Relaxed structures from a DFT study of S on As's site at the perfect screw dislocation in GaAs (F-43m)

They can include metastable forms and reference structures, such as a clean host or a free molecule. Learned potentials proposed many of the starting structures, and made any amorphous part.

The defect in the dipole's cell (As287Ga288S, net moment 1 μB), relaxed in r2SCAN:
576
Lattice="21.2493 -19.6576 2.0034 20.655 19.6576 -2.0062 0 0 16.0337" pbc="T T T"
Ga 30.108 10.237 -0.968
As 27.774 9.478 -0.751
Ga 13.839 6.892 -0.678
As 13.843 9.346 -0.746
As 25.464 6.188 -0.561
Ga 16.157 10.179 -0.597
Ga 23.126 10.26 -0.565
As 16.155 12.633 -0.558
Ga 25.431 13.559 -0.589
As 18.511 6.125 -0.504
Ga 20.821 6.967 -0.486
As 20.812 9.421 -0.527
As 23.117 12.717 -0.503
Ga 18.464 13.475 -0.471
Ga 18.539 3.673 -0.361
As 18.44 15.928 -0.32
Ga 20.738 16.783 -0.291
Ga 40.733 0.399 0.029
As 20.658 19.232 -0.022
Ga 5.79 0.483 0.116
Ga 29.918 0.561 0.246
As 25.683 -3.643 0.384
Ga 14.123 -2.953 0.383
As 5.688 2.923 0.388
Ga 35.972 3.6 0.44
Ga 28.012 -2.892 0.499
As 33.658 2.731 0.613
Ga 8.003 3.697 0.621
As 11.855 -3.881 0.695
As 8.009 6.164 0.733
As 30.406 -6.952 0.829
Ga 11.813 -6.296 0.775
Ga 31.29 6.951 0.909
As 10.335 9.406 0.98
As 31.292 9.41 0.984
As 9.461 -6.966 1.122
Ga 10.329 6.944 1.061
Ga 32.725 -6.174 1.178
As 32.722 -3.708 1.238
As 28.94 6.255 1.212
Ga 12.666 10.183 1.21
As 12.727 2.787 1.33
Ga 28.969 3.835 1.282
Ga 26.617 10.283 1.299
As 15.017 6.093 1.373
As 17.325 9.38 1.426
As 24.298 9.453 1.424
As 26.617 12.743 1.368
Ga 14.979 13.456 1.429
Ga 7.042 -2.767 1.531
As 26.682 2.882 1.546
Ga 15.03 3.636 1.52
As 21.992 6.157 1.526
Ga 17.332 6.925 1.476
Ga 24.304 6.997 1.453
Ga 19.637 10.219 1.477
As 19.626 12.672 1.529
Ga 21.935 13.514 1.525
As 4.741 -3.639 1.589
Ga 35.041 -2.927 1.576
As 10.713 -0.566 1.661
As 19.711 2.852 1.681
Ga 22.01 3.704 1.669
As 21.9 15.966 1.685
As 34.891 -0.489 1.918
Ga 12.946 0.372 1.918
Ga 26.609 0.426 1.894
As 17.503 -0.453 2.025
As 24.344 -0.411 1.954
Ga 2.28 0.437 2.01
Ga 19.793 0.406 1.974
Ga 37.212 0.364 2.007
As 6.958 -0.332 2.099
As 20.005 -16.809 2.3
Ga 22.307 -15.955 2.312
As 22.192 -3.696 2.287
Ga 17.57 -2.904 2.275
Ga 24.49 -2.848 2.339
As 22.282 -13.501 2.448
As 19.921 -6.991 2.442
Ga 22.231 -6.149 2.447
As 15.27 -3.752 2.404
As 37.158 2.806 2.396
Ga 4.532 3.731 2.409
Ga 17.621 -12.749 2.496
Ga 24.593 -12.665 2.519
As 17.617 -10.289 2.546
As 24.59 -10.206 2.548
Ga 19.931 -9.448 2.494
Ga 15.28 -6.207 2.541
As 15.304 -13.59 2.596
As 26.908 -6.912 2.604
As 29.275 -3.638 2.602
Ga 10.612 -2.913 2.614
Ga 26.904 -9.368 2.677
As 9.175 3.015 2.723
Ga 12.967 -9.479 2.763
As 12.97 -7.029 2.775
Ga 29.238 -6.11 2.773
Ga 30.034 0.593 2.793
Ga 32.476 3.631 2.758
As 32.475 6.098 2.841
Ga 30.114 10.243 3.043
Ga 9.076 0.61 3.07
As 11.522 6.113 3.135
As 33.916 -7.024 3.201
Ga 8.291 -6.099 3.192
Ga 31.599 -2.873 3.245
As 30.131 2.988 3.231
Ga 11.524 3.645 3.229
Ga 13.841 6.922 3.334
Ga 27.79 6.999 3.279
As 13.832 9.382 3.265
As 27.786 9.457 3.272
As 8.316 -3.628 3.365
As 25.479 6.164 3.438
Ga 16.152 10.195 3.411
Ga 23.123 10.252 3.444
As 16.142 12.65 3.449
Ga 25.427 13.55 3.412
As 18.504 6.114 3.503
Ga 20.815 6.958 3.52
As 20.809 9.413 3.479
As 23.114 12.707 3.502
Ga 18.453 13.487 3.539
As 36.214 -3.75 3.575
As 16.218 2.811 3.583
Ga 18.529 3.659 3.649
Ga 25.505 3.703 3.556
Ga 38.514 -2.905 3.699
Ga 3.544 -2.833 3.652
As 23.193 2.883 3.683
As 18.423 15.941 3.69
Ga 20.724 16.791 3.722
As 27.932 -0.34 3.84
As 38.44 -0.455 3.959
As 3.386 -0.394 3.995
As 20.977 -0.425 3.991
Ga 16.264 0.373 3.968
Ga 23.26 0.437 3.964
Ga 40.734 0.399 4.01
As 20.633 19.239 3.999
As 31.6 -0.612 4.147
As 13.937 -0.481 4.07
Ga 33.824 0.326 4.056
Ga 5.653 0.44 4.079
As 23.479 -16.771 4.292
Ga 18.815 -16.005 4.335
As 18.738 -3.728 4.293
Ga 21.037 -2.874 4.264
Ga 18.761 -6.182 4.441
As 25.703 -3.64 4.389
Ga 14.078 -2.926 4.39
Ga 28.013 -2.774 4.447
As 5.709 2.909 4.397
As 18.796 -13.547 4.479
As 25.761 -13.472 4.529
Ga 21.108 -12.701 4.461
As 21.103 -10.243 4.5
Ga 23.418 -9.403 4.536
As 16.453 -7.023 4.53
As 23.411 -6.944 4.475
Ga 35.963 3.615 4.468
Ga 14.143 -12.767 4.649
Ga 16.456 -9.479 4.568
Ga 25.726 -6.101 4.564
Ga 28.075 -12.651 4.699
As 14.145 -10.314 4.716
As 28.078 -10.198 4.704
As 11.745 -3.663 4.68
As 33.661 2.757 4.656
Ga 7.997 3.836 4.681
As 30.415 -6.954 4.846
Ga 11.76 -6.149 4.776
As 7.988 6.258 4.756
Ga 30.403 -9.41 4.931
Ga 31.289 6.931 4.915
As 10.338 9.422 4.99
As 31.29 9.394 4.989
As 9.452 -6.949 5.138
Ga 10.333 6.963 5.067
Ga 32.762 -6.246 5.193
As 32.779 -3.83 5.247
As 28.972 6.14 5.236
Ga 12.664 10.198 5.245
Ga 26.607 10.286 5.298
As 12.72 2.737 5.368
Ga 28.982 3.665 5.36
As 15.012 6.075 5.376
As 17.323 9.377 5.428
As 24.298 9.437 5.426
As 26.602 12.738 5.376
Ga 7.061 -2.809 5.504
Ga 15.028 3.611 5.534
As 21.991 6.153 5.529
Ga 17.327 6.918 5.482
Ga 24.306 6.977 5.452
Ga 19.637 10.218 5.481
As 19.629 12.675 5.53
Ga 14.979 13.456 5.452
Ga 21.941 13.519 5.529
As 4.747 -3.654 5.588
Ga 35.054 -2.936 5.593
As 26.656 2.913 5.585
Ga 9.04 0.557 5.675
As 19.715 2.849 5.681
Ga 22.019 3.701 5.666
As 21.911 15.975 5.684
Ga 19.79 0.401 5.94
Ga 26.763 0.475 5.853
As 17.506 -0.461 5.967
As 35.078 -0.495 5.967
As 6.833 -0.388 6.029
As 24.455 -0.384 5.984
Ga 37.33 0.363 6.024
Ga 12.852 0.331 6.133
Ga 2.273 0.439 6.053
As 20 -16.811 6.302
Ga 22.303 -15.962 6.314
As 22.212 -3.684 6.301
Ga 17.561 -2.909 6.268
Ga 24.516 -2.828 6.338
As 15.263 -3.761 6.384
As 37.184 2.805 6.399
Ga 4.528 3.73 6.391
As 22.285 -13.506 6.453
Ga 17.623 -12.741 6.509
Ga 24.596 -12.663 6.527
Ga 19.934 -9.442 6.506
As 19.927 -6.984 6.456
Ga 15.277 -6.215 6.535
Ga 22.238 -6.141 6.457
As 15.309 -13.579 6.618
As 17.621 -10.282 6.559
As 24.59 -10.207 6.554
As 26.907 -6.921 6.605
As 29.245 -3.626 6.583
Ga 12.962 -9.485 6.737
Ga 26.909 -9.381 6.679
As 12.96 -7.029 6.722
As 9.17 2.872 6.654
Ga 29.226 -6.086 6.773
Ga 10.611 -3.015 6.827
Ga 32.431 3.618 6.802
As 32.461 6.092 6.859
Ga 30.109 10.232 7.046
As 10.698 -0.589 7.084
As 31.674 -0.515 7.062
As 11.506 6.109 7.137
Ga 8.27 -6.109 7.21
Ga 31.585 -2.927 7.164
Ga 11.479 3.645 7.203
Ga 27.782 7.012 7.244
As 33.91 -7.008 7.258
Ga 13.839 6.895 7.336
As 13.842 9.348 7.265
As 27.779 9.461 7.259
As 8.273 -3.651 7.403
As 30.126 2.839 7.36
Ga 16.156 10.181 7.419
Ga 23.128 10.256 7.444
Ga 25.431 13.559 7.423
As 18.513 6.123 7.508
As 25.473 6.175 7.451
Ga 20.824 6.964 7.525
As 20.813 9.419 7.485
As 16.154 12.636 7.455
As 23.118 12.714 7.508
Ga 18.462 13.477 7.545
As 36.209 -3.751 7.604
As 16.244 2.816 7.597
Ga 25.49 3.72 7.598
Ga 38.507 -2.905 7.724
Ga 3.559 -2.824 7.652
As 23.182 2.887 7.691
Ga 18.542 3.671 7.651
As 18.439 15.931 7.693
Ga 20.738 16.785 7.725
Ga 23.236 0.438 7.935
As 38.439 -0.458 8.02
As 3.483 -0.38 8.008
As 20.94 -0.42 7.987
As 27.807 -0.382 7.979
Ga 33.781 0.309 7.974
Ga 16.433 0.381 7.967
Ga 40.721 0.4 8.044
As 20.655 19.234 7.991
As 14.191 -0.503 8.055
Ga 5.787 0.484 8.131
As 23.471 -16.768 8.303
Ga 18.826 -15.996 8.343
As 18.724 -3.721 8.297
Ga 21.025 -2.869 8.263
Ga 18.751 -6.177 8.448
As 25.701 -3.658 8.399
Ga 14.124 -2.954 8.399
Ga 30.019 0.526 8.441
As 5.687 2.924 8.403
As 18.805 -13.541 8.485
As 25.763 -13.471 8.54
Ga 21.114 -12.7 8.466
As 21.107 -10.244 8.507
Ga 23.419 -9.404 8.543
As 16.44 -7.016 8.539
As 23.411 -6.949 8.483
Ga 28.013 -2.803 8.476
Ga 35.98 3.614 8.462
Ga 16.446 -9.474 8.577
Ga 25.724 -6.111 8.567
Ga 8.002 3.698 8.637
Ga 14.129 -12.753 8.66
Ga 28.07 -12.628 8.742
As 14.125 -10.287 8.725
As 28.077 -10.178 8.729
As 11.855 -3.882 8.71
As 33.681 2.743 8.651
As 8.008 6.165 8.749
As 30.407 -6.934 8.849
Ga 11.813 -6.297 8.791
Ga 30.409 -9.399 8.944
Ga 31.292 6.956 8.923
As 10.333 9.411 8.999
As 31.294 9.414 9.002
As 9.462 -6.97 9.137
Ga 10.327 6.947 9.078
Ga 32.72 -6.14 9.216
As 28.943 6.261 9.235
Ga 12.669 10.173 9.225
As 32.708 -3.665 9.296
As 12.728 2.786 9.344
Ga 28.963 3.84 9.308
Ga 26.618 10.283 9.304
As 15.019 6.09 9.385
As 17.327 9.377 9.439
As 24.299 9.454 9.435
As 26.618 12.744 9.379
Ga 7.042 -2.767 9.545
Ga 15.032 3.634 9.532
As 21.993 6.157 9.538
Ga 17.334 6.923 9.488
Ga 24.305 6.998 9.459
Ga 19.64 10.217 9.49
As 19.629 12.671 9.541
Ga 14.986 13.446 9.45
Ga 21.938 13.512 9.538
As 4.741 -3.639 9.602
Ga 35.036 -2.927 9.611
As 26.671 2.911 9.598
As 10.714 -0.567 9.676
As 19.712 2.851 9.694
Ga 22.012 3.702 9.674
As 21.903 15.965 9.698
Ga 12.948 0.371 9.932
Ga 26.606 0.445 9.917
As 17.508 -0.452 10.039
As 34.937 -0.485 9.979
As 24.342 -0.397 9.999
Ga 2.278 0.439 10.025
Ga 19.801 0.405 9.982
Ga 37.242 0.375 10.048
As 6.958 -0.332 10.113
As 20.004 -16.807 10.314
Ga 22.306 -15.954 10.328
As 22.196 -3.692 10.301
Ga 17.572 -2.903 10.29
Ga 24.495 -2.838 10.332
As 15.272 -3.75 10.42
As 37.175 2.817 10.414
Ga 4.532 3.731 10.426
As 22.283 -13.499 10.464
Ga 17.627 -12.742 10.513
Ga 24.594 -12.662 10.535
Ga 19.933 -9.445 10.51
As 19.922 -6.988 10.459
Ga 22.231 -6.146 10.459
As 15.313 -13.579 10.615
As 17.621 -10.283 10.562
As 24.593 -10.203 10.563
As 26.911 -6.902 10.618
Ga 15.281 -6.204 10.557
As 29.266 -3.615 10.619
Ga 10.613 -2.913 10.63
Ga 26.906 -9.359 10.694
As 9.175 3.014 10.738
Ga 12.968 -9.476 10.779
As 12.971 -7.026 10.792
Ga 29.241 -6.086 10.793
Ga 32.489 3.651 10.765
As 32.479 6.114 10.861
Ga 30.005 0.647 10.985
Ga 9.076 0.609 11.084
As 11.523 6.109 11.149
Ga 30.115 10.252 11.057
As 33.924 -7.036 11.213
Ga 8.291 -6.099 11.206
Ga 11.524 3.643 11.244
Ga 31.573 -2.904 11.35
As 30.13 3.05 11.286
Ga 13.844 6.913 11.348
Ga 27.778 7.028 11.284
As 13.838 9.37 11.277
As 27.782 9.479 11.285
As 8.316 -3.628 11.38
Ga 16.157 10.186 11.427
Ga 25.428 13.55 11.425
As 18.504 6.114 11.517
As 25.467 6.196 11.462
Ga 20.816 6.959 11.532
As 20.81 9.413 11.493
Ga 23.124 10.253 11.456
As 16.152 12.64 11.465
As 23.116 12.708 11.516
As 36.227 -3.759 11.592
As 16.218 2.812 11.598
Ga 25.479 3.743 11.567
Ga 18.462 13.48 11.555
Ga 38.526 -2.907 11.72
Ga 3.546 -2.833 11.666
As 23.181 2.895 11.702
Ga 18.528 3.659 11.661
As 18.434 15.934 11.706
Ga 20.733 16.788 11.738
As 27.902 -0.335 11.935
As 38.464 -0.457 11.989
As 3.387 -0.394 12.009
As 20.963 -0.422 12.016
Ga 16.264 0.374 11.98
Ga 23.236 0.45 11.975
Ga 40.753 0.4 12.034
As 20.646 19.236 12.02
As 13.938 -0.481 12.085
Ga 5.654 0.439 12.093
Ga 33.904 0.366 12.094
As 23.479 -16.77 12.308
As 18.738 -3.725 12.309
Ga 21.037 -2.872 12.275
As 31.658 -0.562 12.324
Ga 18.828 -15.998 12.353
As 25.688 -3.642 12.399
Ga 14.079 -2.925 12.406
As 5.709 2.908 12.413
As 18.802 -13.541 12.496
As 25.761 -13.472 12.546
Ga 21.113 -12.698 12.478
As 21.105 -10.241 12.517
As 16.455 -7.019 12.547
As 23.409 -6.943 12.49
Ga 18.763 -6.18 12.457
Ga 27.987 -2.772 12.458
Ga 35.988 3.632 12.481
Ga 16.459 -9.474 12.584
Ga 23.419 -9.401 12.551
Ga 25.723 -6.102 12.575
Ga 14.149 -12.758 12.663
Ga 28.074 -12.652 12.716
As 14.148 -10.306 12.733
As 28.076 -10.198 12.721
As 11.746 -3.66 12.697
As 33.681 2.784 12.667
Ga 7.996 3.833 12.697
Ga 11.761 -6.145 12.792
As 7.987 6.255 12.772
As 30.408 -6.951 12.867
Ga 31.286 6.948 12.927
Ga 30.4 -9.412 12.952
As 10.34 9.413 13.004
As 31.29 9.408 13.006
Ga 10.333 6.955 13.083
As 9.453 -6.943 13.155
Ga 32.767 -6.295 13.208
As 32.807 -3.878 13.271
As 28.953 6.203 13.255
Ga 12.671 10.174 13.259
Ga 26.604 10.296 13.316
As 12.72 2.736 13.384
Ga 28.953 3.753 13.35
As 15.013 6.073 13.395
As 17.326 9.373 13.446
As 24.293 9.451 13.448
As 26.601 12.746 13.394
Ga 7.061 -2.809 13.52
As 21.984 6.161 13.548
Ga 17.329 6.916 13.499
Ga 24.295 6.996 13.474
Ga 19.64 10.215 13.499
As 19.633 12.672 13.549
Ga 14.988 13.442 13.467
Ga 21.945 13.517 13.546
As 4.748 -3.655 13.603
Ga 35.077 -2.958 13.611
As 26.639 2.959 13.603
Ga 15.028 3.61 13.552
Ga 9.04 0.556 13.691
As 19.706 2.853 13.7
Ga 22.006 3.71 13.681
As 21.915 15.973 13.703
Ga 26.673 0.526 13.827
As 17.496 -0.46 13.986
As 35.117 -0.511 13.982
As 6.832 -0.388 14.045
As 24.415 -0.381 14.019
Ga 19.774 0.405 13.959
Ga 12.852 0.331 14.149
Ga 2.282 0.437 14.072
Ga 37.366 0.371 14.052
As 20.009 -16.809 14.32
Ga 22.309 -15.96 14.333
As 22.206 -3.681 14.318
Ga 17.56 -2.908 14.285
Ga 24.508 -2.828 14.344
As 15.262 -3.76 14.401
As 37.193 2.808 14.416
Ga 4.53 3.728 14.408
As 22.287 -13.504 14.471
Ga 17.63 -12.735 14.525
Ga 24.597 -12.663 14.545
Ga 19.937 -9.438 14.522
As 19.928 -6.981 14.473
Ga 22.24 -6.139 14.472
As 15.316 -13.568 14.634
As 17.624 -10.277 14.577
As 24.589 -10.207 14.571
As 26.899 -6.926 14.62
Ga 15.278 -6.213 14.552
As 29.225 -3.622 14.597
Ga 26.908 -9.387 14.697
As 12.961 -7.025 14.74
As 9.17 2.871 14.671
Ga 12.963 -9.479 14.753
Ga 29.215 -6.101 14.802
Ga 10.611 -3.014 14.844
Ga 32.429 3.623 14.796
As 31.603 -0.593 14.905
As 32.451 6.094 14.87
As 10.697 -0.588 15.101
Ga 8.27 -6.105 15.228
Ga 31.582 -3.02 15.162
Ga 11.479 3.643 15.22
As 11.507 6.105 15.154
As 33.923 -7.037 15.268
As 30.088 2.876 15.314
Ga 27.769 7.036 15.272
As 8.273 -3.648 15.421
As 36.225 -3.765 15.619
As 16.242 2.817 15.617
Ga 25.47 3.736 15.615
Ga 38.521 -2.912 15.737
Ga 3.562 -2.826 15.67
As 23.168 2.895 15.709
Ga 33.774 0.319 15.906
As 38.455 -0.466 16.042
As 3.487 -0.383 16.027
As 20.919 -0.421 16.007
S 27.721 -0.414 15.957
Ga 16.428 0.382 15.987
Ga 23.201 0.449 15.961
As 14.188 -0.503 16.074
As 23.474 -16.769 16.322
As 18.721 -3.722 16.315
Ga 21.021 -2.869 16.283
Ga 18.837 -15.993 16.362
As 18.808 -13.539 16.503
Ga 21.118 -12.697 16.483
As 21.11 -10.24 16.525
As 23.414 -6.942 16.501
Ga 18.75 -6.178 16.466
As 25.763 -13.473 16.558
Ga 16.445 -9.476 16.594
Ga 23.423 -9.401 16.561
As 16.439 -7.017 16.557
Ga 25.733 -6.115 16.589
Ga 14.126 -12.756 16.676
As 14.122 -10.29 16.741
As 28.075 -10.185 16.746
Ga 28.07 -12.634 16.759
Ga 30.409 -9.415 16.958
